Tetragonal Hf4Ta3NbN4 from first principles

This crystal was built from ZrNbN (P4/nmm; itself a constructed crystal) by replacing Zr by Hf, then replacing 75% of the Nb by Ta in an ordered pattern.

Our DFT code relaxed the cell in r2SCAN, with our DFT code's soft PAW datasets, plane waves to 500 eV, Gaussian smearing of 0.1 eV. A copy was also relaxed with the hybrid HSE06 (our DFT code) and PBEsol (our DFT code).

Computing times, on virtual CPUs of a shared AMD EPYC server
Method | k-points | One run
r2SCAN (our DFT code) | 7×7×7 | 1.7 min on 1 CPU
r2SCAN (VASP) | 7×7×7 | not given
PBEsol (our DFT code) | 7×7×7 | 66 s on 1 CPU
r2SCAN+SOC (our DFT code) | 7×7×7 | 2.6 min on 2 CPUs
HSE06 (our DFT code) | 7×7×7 | 78 s on 12 CPUs
PBEsol+DMFT (w2dynamics) | 8×8×8 | not given
One run is the wall time to compute the 12-atom cell from scratch, at fixed geometry with those k-points, plus any analysis of its bands, orbitals and charges, which differs between methods. DMFT's k-points and times are for primitive cells, which can have fewer atoms, and one run covers its bands and all the iterations of its loop.

HSE06 tends to make a metal's bands too wide and its moments too large, so a GGA is often nearer to measurement. The density of states is a broadened average over interpolated bands, and can be 20% or more from the value at the Fermi level itself.

The crystal is tetragonal (I4mm). Its primitive cell in fractional coordinates:
a, b, c = 4.671, 4.671, 8.425 Å; α, β, γ = 106.09°, 106.09°, 90°
N 0.1827 0.1827 0.8654
N 0.6827 0.6827 0.8654
N 0.3178 0.8178 0.1356
N 0.8164 0.3164 0.1329
Hf 0.8233 0.8233 0.1465
Hf 0.3233 0.3233 0.1465
Hf 0.676 0.176 0.8521
Hf 0.1768 0.6768 0.8536
Ta 0.044 0.044 0.588
Ta 0.544 0.544 0.588
Ta 0.4564 0.9564 0.4129
Nb 0.9565 0.4565 0.4131

At 0 K, the machine-learned potential MACE-MPA-0 finds no imaginary vibration in a supercell of 48 atoms.

Property | Method and value
Formation energy (eV/atom) | r2SCAN gives −1.229, HSE06 gives −1.176, PBEsol gives −1.212
Volume per atom (Å³) | r2SCAN gives 14.09, HSE06 gives 14.09, PBEsol gives 13.84
Bulk modulus (GPa) | PBEsol gives 235
Density of states within 0.4 eV of E_F (states/eV per atom) | r2SCAN gives 0.44, HSE06 gives 0.34, PBEsol gives 0.46
Shear modulus (GPa) | PBEsol gives 112

It has no band gap in r2SCAN, and the states at the Fermi level are mainly Ta d and Hf d. It has none in HSE06 either. Dynamical mean-field theory (PBEsol+DMFT in w2dynamics; U = 3.1 eV and J = 0.48 eV on Nb d; a static U of 6 eV on N p) describes the paramagnet at 600 K. Such results depend on U and J, and some true Mott insulators stay metals. The paramagnet is a Fermi liquid. It has a mass enhancement of 1.0 and no large unscreened d moment.